Relaxed structures from a DFT study of the midpoint of the slip by 1/2[1-11] on (110) in a random bcc Mo0.5Ti0.5 alloy

They can include metastable forms and reference structures, such as a clean host or a free molecule. Learned potentials proposed many of the starting structures, and made any amorphous part.

The alloy (36 Mo and 36 Ti atoms, net moment 2.4 μB), relaxed in r2SCAN with the slip held at 50% of its length:
72
Lattice="7.335 -5.1866 0 1.8338 10.3733 0 0.4584 -1.2967 13.6313" pbc="T T T"
Ti 7.376 -1.246 1.048
Mo 5.45 -3.87 1.095
Ti 4.583 -1.293 1.074
Mo 6.418 1.304 1.087
Ti 5.444 3.879 1.13
Mo 1.823 6.483 1.133
Ti 0.86 1.234 1.196
Mo 3.681 1.281 1.156
Mo 2.746 3.815 1.164
Ti 8.211 3.987 1.162
Mo 4.577 6.475 1.173
Ti 3.649 8.985 1.197
Ti 6.391 -2.704 3.324
Mo 3.613 -2.536 3.344
Mo 2.764 -0.02 3.337
Ti 8.386 -0.037 3.293
Ti 7.32 2.491 3.347
Mo 7.362 -5.249 3.383
Ti 5.568 0.052 3.36
Mo 1.832 2.556 3.407
Ti 4.544 2.613 3.358
Mo 3.668 5.208 3.357
Mo 2.752 7.77 3.409
Ti 6.391 5.23 3.452
Mo 2.815 3.911 5.533
Ti 4.534 -1.397 5.641
Mo 1.798 -1.276 5.645
Ti 7.398 -1.283 5.643
Mo 0.904 1.259 5.582
Ti 3.638 1.26 5.556
Mo 6.396 1.337 5.64
Mo 5.463 3.831 5.623
Ti 8.191 3.951 5.612
Ti 1.825 6.479 5.636
Ti 4.675 6.515 5.618
Mo 5.609 -3.859 5.671
Mo 5.555 -0.01 7.797
Ti 4.641 2.598 7.84
Ti 1.803 2.681 7.758
Ti 3.534 5.218 7.848
Ti 6.415 5.166 7.772
Mo 2.781 7.832 7.813
Ti 7.389 -5.144 7.912
Mo 3.652 -2.624 7.917
Mo 6.385 -2.576 7.868
Ti 2.884 -0.036 7.888
Mo 8.211 0.051 7.863
Mo 7.395 2.589 7.868
Ti 1.686 -1.292 10.045
Mo 7.366 -1.201 10.049
Ti 5.6 -3.986 10.133
Ti 4.578 -1.275 10.061
Mo 6.332 1.189 10.053
Mo 3.671 1.397 10.105
Ti 5.544 3.815 10.148
Mo 2.752 3.964 10.108
Mo 1.857 6.49 10.097
Ti 4.63 6.517 10.109
Ti 1.006 1.453 10.177
Mo 8.231 3.769 10.153
Ti 7.729 1.309 12.437
Mo 4.078 -3.758 12.487
Mo 6.082 -1.308 12.455
Mo 2.212 1.278 12.543
Ti 4.927 1.26 12.477
Mo 1.478 3.797 12.481
Ti 3.193 6.299 12.509
Ti 2.244 9.046 12.492
Mo 6.867 -3.835 12.556
Ti 3.301 -1.249 12.578
Mo 4.112 3.824 12.557
Ti 6.802 4.097 12.569

The alloy (36 Mo and 36 Ti atoms), relaxed in r2SCAN with the slip held at 50% of its length:
72
Lattice="7.334 -5.1859 0 1.8335 10.3718 0 -1.3751 0 13.6334" pbc="T T T"
Ti 4.066 3.754 1.246
Mo 5.866 6.512 1.221
Ti 2.346 9.118 1.25
Mo 6.77 -3.908 1.271
Mo 3.262 -1.292 1.289
Mo 5.901 -1.315 1.325
Ti 2.334 1.269 1.28
Mo 5.091 1.269 1.283
Ti 7.83 1.385 1.255
Ti 1.263 3.945 1.321
Ti 6.834 4.024 1.284
Mo 3.197 6.49 1.312
Mo 4.14 0.03 3.528
Ti 0.45 2.509 3.51
Mo 3.148 2.599 3.539
Ti 5.871 2.609 3.548
Mo 2.277 5.149 3.48
Mo 7.798 5.211 3.517
Ti 5.009 5.258 3.455
Mo 4.199 7.773 3.492
Mo 5.025 -2.582 3.55
Ti 1.443 -0.116 3.598
Ti 6.895 -0.024 3.553
Ti 1.479 7.789 3.559
Mo 6.945 -3.888 5.739
Mo 4.978 1.208 5.735
Ti 1.338 3.939 5.707
Mo 6.919 3.899 5.707
Ti 6.092 6.358 5.748
Ti 3.211 6.523 5.705
Ti 3.203 -1.312 5.772
Mo 5.972 -1.337 5.768
Mo 2.277 1.337 5.779
Ti 4.189 3.791 5.766
Mo 2.255 9.085 5.816
Ti 7.689 1.378 5.88
Ti 4.919 -2.514 7.952
Mo 1.415 -0.036 8.01
Mo 6.795 -0.011 8.032
Mo 4.127 0.063 8.016
Mo 3.235 2.608 8.005
Ti 5.988 2.608 7.97
Ti 7.793 5.131 7.964
Mo 1.417 7.776 8.032
Mo 4.078 7.772 8.041
Ti 0.498 2.634 8.069
Ti 2.195 5.185 8.076
Ti 4.968 5.282 8.067
Ti 6.019 -1.378 10.236
Ti 3.225 -1.282 10.214
Ti -0.352 1.106 10.242
Ti 2.307 1.367 10.204
Mo 0.449 6.467 10.243
Mo 2.274 9.054 10.233
Ti 5.059 1.283 10.269
Mo 1.37 3.926 10.296
Mo 4.124 3.914 10.252
Mo 6.875 3.89 10.255
Mo 3.246 6.516 10.263
Ti 6.081 6.484 10.311
Ti 0.547 2.556 12.432
Mo 4.091 7.744 12.446
Mo 1.473 -0.043 12.468
Mo 4.076 -0.005 12.505
Ti 6.749 0.022 12.458
Mo 3.298 2.61 12.466
Ti 6.018 2.667 12.483
Ti 2.237 5.172 12.479
Ti 5.015 5.242 12.487
Ti 7.837 5.191 12.501
Mo 1.392 7.747 12.52
Mo 4.959 -2.565 12.554

The alloy (36 Mo and 36 Ti atoms, net moment 0.9 μB), relaxed in r2SCAN with the slip held at 50% of its length:
72
Lattice="7.334 -5.1859 0 1.8335 10.3718 0 0.4584 -1.2965 13.6189" pbc="T T T"
Ti 3.615 1.216 1.039
Ti 5.413 3.809 1.013
Mo 5.488 -3.787 1.055
Ti 1.857 -1.304 1.108
Mo 4.623 -1.333 1.1
Mo 7.309 -1.241 1.133
Mo 6.41 1.24 1.138
Mo 4.641 6.449 1.094
Ti 1.858 6.578 1.104
Mo 0.853 1.356 1.168
Ti 2.63 3.87 1.164
Ti 8.23 4.027 1.246
Mo 6.85 -3.885 3.543
Mo 6.012 -1.275 3.537
Ti 2.261 1.181 3.492
Mo 5.01 1.256 3.481
Mo 4.067 3.782 3.45
Ti 6.711 3.974 3.526
Ti 3.35 6.509 3.532
Mo 6.058 6.49 3.494
Mo 2.309 9.17 3.542
Ti 3.317 -1.409 3.552
Ti 7.742 1.364 3.606
Ti 1.381 3.861 3.599
Mo 6.814 -0.078 5.74
Ti 3.186 2.608 5.699
Mo 8.737 2.581 5.727
Ti 7.896 5.039 5.748
Ti 5.048 5.263 5.728
Ti 5.034 -2.601 5.807
Mo 7.827 -2.635 5.783
Mo 1.45 0.008 5.756
Mo 4.104 0.028 5.791
Ti 6.01 2.511 5.782
Mo 4.093 7.8 5.804
Ti 2.202 5.272 5.867
Ti 6.766 -3.826 7.943
Ti 2.277 8.999 7.934
Mo 3.252 -1.331 8.007
Mo 5.97 -1.233 8.018
Mo 5.066 1.309 8.011
Ti 7.817 1.307 7.964
Mo 1.299 3.876 8.026
Mo 3.246 6.486 8.027
Mo 5.911 6.495 8.038
Ti 2.341 1.338 8.064
Ti 4.028 3.898 8.069
Ti 6.788 3.995 8.079
Ti 7.882 -2.704 10.247
Ti 5.078 -2.574 10.217
Ti 1.459 -0.196 10.218
Ti 6.912 -0.034 10.28
Ti 4.146 0.08 10.256
Mo 3.205 2.647 10.289
Mo 5.937 2.613 10.257
Mo 8.675 2.594 10.252
Mo 2.29 5.179 10.259
Mo 5.08 5.241 10.266
Ti 7.909 5.183 10.298
Mo 4.105 7.763 10.26
Mo 3.264 -1.366 12.433
Mo 5.103 1.307 12.442
Mo 6.866 -3.877 12.495
Mo 5.948 -1.269 12.499
Ti 8.617 -1.29 12.519
Ti 2.34 1.238 12.466
Ti 7.843 1.348 12.532
Ti 4.09 3.899 12.505
Ti 6.842 3.973 12.469
Mo 3.2 6.459 12.479
Mo 5.924 6.495 12.465
Ti 2.324 9.049 12.509

The alloy (36 Mo and 36 Ti atoms, net moment 1 μB), relaxed in r2SCAN with the slip held at 50% of its length:
72
Lattice="7.334 -5.1859 0 1.8335 10.3718 0 -0.4584 1.2965 13.6415" pbc="T T T"
Ti 1.828 6.587 1.044
Ti 3.668 9.049 1.031
Mo 4.62 -1.322 1.076
Mo 7.325 -1.319 1.084
Mo 0.926 1.275 1.149
Ti 3.666 1.269 1.061
Mo 6.412 1.26 1.098
Ti 5.424 3.815 1.085
Mo 4.579 6.49 1.116
Mo 7.322 6.538 1.062
Ti 2.646 3.942 1.192
Ti 8.179 4.038 1.25
Mo 6.433 -2.529 3.283
Mo 5.538 0.013 3.322
Ti 0.932 5.136 3.307
Ti 6.415 5.331 3.311
Mo 5.509 7.772 3.318
Ti 2.813 -0.173 3.377
Ti 1.906 2.469 3.358
Mo 4.537 2.572 3.401
Ti 7.198 2.624 3.406
Mo 3.632 5.084 3.379
Ti 2.774 7.784 3.388
Mo 1.881 10.493 3.358
Ti 5.162 -2.759 5.679
Mo 6.858 -0.011 5.705
Mo 0.515 2.61 5.714
Ti 2.267 5.144 5.73
Mo 7.822 5.086 5.728
Ti 4.116 0.049 5.816
Mo 1.333 0.1 5.782
Mo 5.899 2.483 5.795
Mo 3.173 2.628 5.823
Ti 5.117 5.124 5.781
Ti 4.189 7.918 5.8
Ti 1.283 7.794 5.909
Ti 5.847 -1.273 7.926
Ti 6.871 -3.99 7.983
Mo 3.149 -1.258 8.043
Mo 2.311 1.277 8.038
Mo 5.054 1.35 8.017
Mo 7.71 1.283 8.046
Mo 4.168 3.927 8.024
Ti 6.917 3.912 8.004
Ti 5.894 6.604 8.041
Ti 1.416 3.925 8.077
Ti 3.113 6.496 8.073
Mo 2.311 9.06 8.074
Ti 6.968 -0.112 10.221
Ti 4.17 0.011 10.2
Ti 0.534 2.397 10.233
Ti 3.221 2.673 10.246
Ti 5.152 -2.598 10.297
Mo 1.356 -0.019 10.278
Ti 5.99 2.566 10.284
Mo 2.291 5.238 10.299
Mo 5.019 5.217 10.27
Mo 7.756 5.198 10.272
Mo 1.374 7.767 10.275
Mo 4.178 7.823 10.282
Mo 2.358 1.231 12.432
Mo 4.187 3.917 12.449
Ti 6.926 -3.903 12.549
Mo 3.176 -1.296 12.48
Mo 5.946 -1.285 12.525
Mo 5.017 1.318 12.513
Ti 7.692 1.275 12.496
Ti 1.443 3.821 12.492
Ti 3.185 6.514 12.536
Ti 5.935 6.577 12.52
Mo 2.278 9.054 12.467
Ti 6.884 3.93 12.56

The alloy (36 Mo and 36 Ti atoms), relaxed in r2SCAN with the slip held at 50% of its length:
72
Lattice="7.334 -5.1859 0 1.8335 10.3718 0 1.3751 0 13.6193" pbc="T T T"
Ti 3.675 9.073 1.034
Mo 4.617 -1.331 1.131
Mo 7.311 -1.337 1.113
Mo 6.4 1.232 1.121
Mo 0.909 1.279 1.146
Ti 3.661 1.307 1.091
Ti 5.434 3.776 1.074
Mo 7.35 6.519 1.091
Ti 1.824 6.601 1.058
Ti 2.635 3.979 1.194
Mo 4.584 6.476 1.173
Ti 8.194 4.05 1.257
Mo 6.406 -2.587 3.335
Mo 5.502 0.026 3.325
Ti 1.876 2.513 3.331
Mo 3.677 5.157 3.348
Ti 6.429 5.244 3.335
Mo 5.546 7.774 3.339
Ti 2.798 -0.112 3.389
Ti 8.273 -0.025 3.361
Mo 4.54 2.602 3.376
Ti 7.205 2.586 3.424
Mo 9.183 5.23 3.366
Ti 2.802 7.797 3.44
Ti 4.613 6.52 5.528
Ti 4.539 -1.307 5.564
Mo 7.365 -1.321 5.555
Mo 6.336 1.168 5.6
Mo 1.028 1.326 5.559
Mo 3.64 1.304 5.619
Ti 5.592 3.737 5.634
Ti 2.751 3.954 5.58
Ti 7.512 6.487 5.633
Ti 9.041 1.354 5.682
Mo 8.272 3.904 5.688
Mo 3.547 9.04 5.669
Ti 7.63 -2.555 7.91
Mo 4.895 -2.582 7.99
Ti 1.407 -0.044 7.995
Mo 4.185 0.038 8.019
Mo 6.848 0.059 7.996
Ti 3.309 2.631 8.029
Mo 6.073 2.62 8.049
Mo 2.18 5.165 7.966
Mo 4.138 7.77 8.024
Ti 8.811 2.641 8.099
Ti 4.908 5.169 8.073
Ti 7.71 5.216 8.06
Ti 8.761 -1.414 10.207
Ti 5.984 -1.281 10.229
Ti 2.381 1.122 10.21
Ti 6.964 -3.888 10.271
Mo 3.215 -1.314 10.284
Ti 7.831 1.256 10.31
Ti 5.068 1.379 10.292
Mo 4.097 3.935 10.265
Mo 6.856 3.925 10.278
Mo 9.634 3.894 10.267
Mo 3.227 6.474 10.297
Mo 5.992 6.515 10.261
Mo 4.2 -0.063 12.422
Mo 6.008 2.632 12.44
Mo 5.02 -2.603 12.49
Mo 7.768 -2.586 12.503
Ti 1.429 -0.014 12.521
Mo 6.852 0.018 12.512
Ti 3.254 2.539 12.473
Ti 2.184 5.17 12.481
Ti 5.01 5.211 12.515
Ti 7.777 5.279 12.511
Mo 4.129 7.751 12.47
Ti 8.73 2.631 12.552

The alloy (36 Mo and 36 Ti atoms, net moment 2.8 μB), relaxed in r2SCAN with the slip held at 50% of its length:
72
Lattice="7.334 -5.1859 0 1.8335 10.3718 0 -1.3751 0 13.6299" pbc="T T T"
Ti 1.846 -1.28 1.024
Ti 1.834 6.595 1.033
Mo 5.527 -3.852 1.087
Mo 4.619 -1.332 1.128
Mo 7.299 -1.333 1.115
Mo 6.412 1.236 1.124
Ti 3.66 1.303 1.093
Ti 5.432 3.763 1.067
Mo 0.907 1.283 1.151
Ti 2.62 3.966 1.188
Ti 8.189 4.051 1.198
Mo 4.582 6.48 1.154
Mo 3.727 -2.598 3.326
Mo 5.511 0.037 3.343
Mo 3.66 5.158 3.332
Ti 6.407 5.256 3.305
Mo 6.392 -2.576 3.371
Ti 2.818 -0.123 3.426
Mo 0.03 0.039 3.38
Ti 1.82 2.499 3.362
Mo 4.519 2.61 3.397
Ti 7.246 2.596 3.424
Ti 0.921 5.153 3.368
Ti 2.85 7.782 3.4
Ti 4.58 6.516 5.549
Ti 5.609 -4.026 5.622
Ti 4.567 -1.313 5.603
Mo 7.323 -1.319 5.607
Mo 6.353 1.228 5.573
Mo 0.994 1.297 5.587
Mo 3.662 1.341 5.619
Ti 5.584 3.797 5.598
Mo 8.314 3.885 5.571
Ti 2.723 3.951 5.552
Mo 1.813 -1.31 5.661
Ti 1.713 6.563 5.665
Ti 6.302 -2.541 7.792
Ti 0.141 -0.012 7.773
Ti 7.366 2.538 7.805
Mo 0.777 5.131 7.844
Mo 3.6 -2.637 7.928
Mo 2.836 0.049 7.858
Mo 5.437 0.067 7.863
Ti 1.836 2.646 7.856
Mo 4.571 2.681 7.896
Ti 3.521 5.234 7.894
Ti 6.387 5.186 7.925
Mo 2.82 7.784 7.877
Ti 3.199 -1.276 10.237
Ti -0.441 1.188 10.161
Mo 6.882 3.836 10.208
Mo 1.419 3.96 10.243
Ti 6.043 -1.372 10.262
Ti 5.083 1.258 10.273
Ti 2.286 1.38 10.316
Mo 4.148 3.918 10.299
Mo 0.542 6.442 10.296
Mo 3.27 6.504 10.298
Ti 5.98 6.461 10.303
Mo 2.265 9.05 10.307
Mo 5.018 -2.577 12.521
Mo 1.446 -0.05 12.451
Mo 4.089 0.03 12.526
Ti 6.784 -0.03 12.517
Ti 0.485 2.533 12.494
Mo 3.241 2.613 12.468
Ti 5.968 2.622 12.541
Ti 2.273 5.186 12.545
Ti 7.864 5.208 12.533
Mo 1.364 7.77 12.455
Mo 4.104 7.774 12.507
Ti 5.058 5.258 12.564

The alloy (36 Mo and 36 Ti atoms, net moment 1.4 μB), relaxed in r2SCAN with the slip held at 50% of its length:
72
Lattice="7.334 -5.1859 0 1.8335 10.3718 0 0.4584 -1.2965 13.627" pbc="T T T"
Ti 1.809 6.601 1.027
Mo 5.504 -3.843 1.113
Ti 1.843 -1.318 1.051
Mo 7.316 -1.305 1.122
Ti 3.69 1.278 1.107
Mo 6.409 1.256 1.116
Ti 5.441 3.799 1.057
Mo 4.601 -1.344 1.152
Mo 0.93 1.277 1.156
Ti 2.651 3.965 1.171
Ti 8.18 4.062 1.196
Mo 4.553 6.452 1.187
Mo 3.722 -2.597 3.338
Mo 5.52 0.028 3.343
Ti 1.842 2.496 3.334
Mo 3.653 5.156 3.317
Ti 6.399 5.262 3.305
Mo 7.36 -5.141 3.384
Mo 6.403 -2.581 3.364
Ti 2.827 -0.126 3.431
Ti 8.257 -0.026 3.374
Mo 4.527 2.597 3.391
Ti 7.224 2.606 3.421
Ti 2.835 7.787 3.412
Ti 4.579 6.517 5.537
Ti 5.628 -4.007 5.617
Ti 4.591 -1.319 5.626
Mo 7.351 -1.336 5.617
Mo 6.368 1.195 5.587
Mo 0.978 1.305 5.59
Mo 3.65 1.336 5.618
Ti 5.556 3.783 5.632
Ti 2.707 3.941 5.551
Mo 8.29 3.909 5.577
Mo 1.8 -1.282 5.667
Ti 1.737 6.568 5.726
Ti 7.344 -5.228 7.835
Ti 6.29 -2.52 7.834
Mo 2.784 -0.028 7.831
Mo 4.585 2.605 7.824
Ti 7.377 2.608 7.821
Mo 3.631 -2.587 7.88
Mo 8.19 -0.029 7.871
Mo 5.497 0.073 7.852
Ti 1.841 2.592 7.908
Ti 3.575 5.206 7.894
Ti 6.355 5.276 7.925
Mo 2.792 7.786 7.851
Ti 3.655 1.442 9.983
Mo 1.816 -1.385 10.065
Ti 7.401 -1.376 10.105
Ti 4.601 -1.217 10.05
Ti 6.422 1.311 10.091
Mo 8.263 3.78 10.139
Mo 5.538 3.971 10.098
Mo 1.823 6.4 10.053
Mo 4.656 6.535 10.1
Ti 5.581 -3.951 10.165
Ti 0.96 1.121 10.232
Mo 2.794 3.974 10.171
Mo 3.242 -1.411 12.424
Mo 5.045 1.26 12.392
Mo 3.157 6.463 12.427
Mo 6.876 -3.796 12.543
Mo 5.944 -1.268 12.504
Ti 0.528 -1.225 12.546
Ti 7.742 1.316 12.529
Ti 1.369 3.805 12.512
Ti 4.15 3.898 12.539
Ti 6.892 4.058 12.515
Mo 5.88 6.533 12.531
Ti 2.367 1.147 12.584
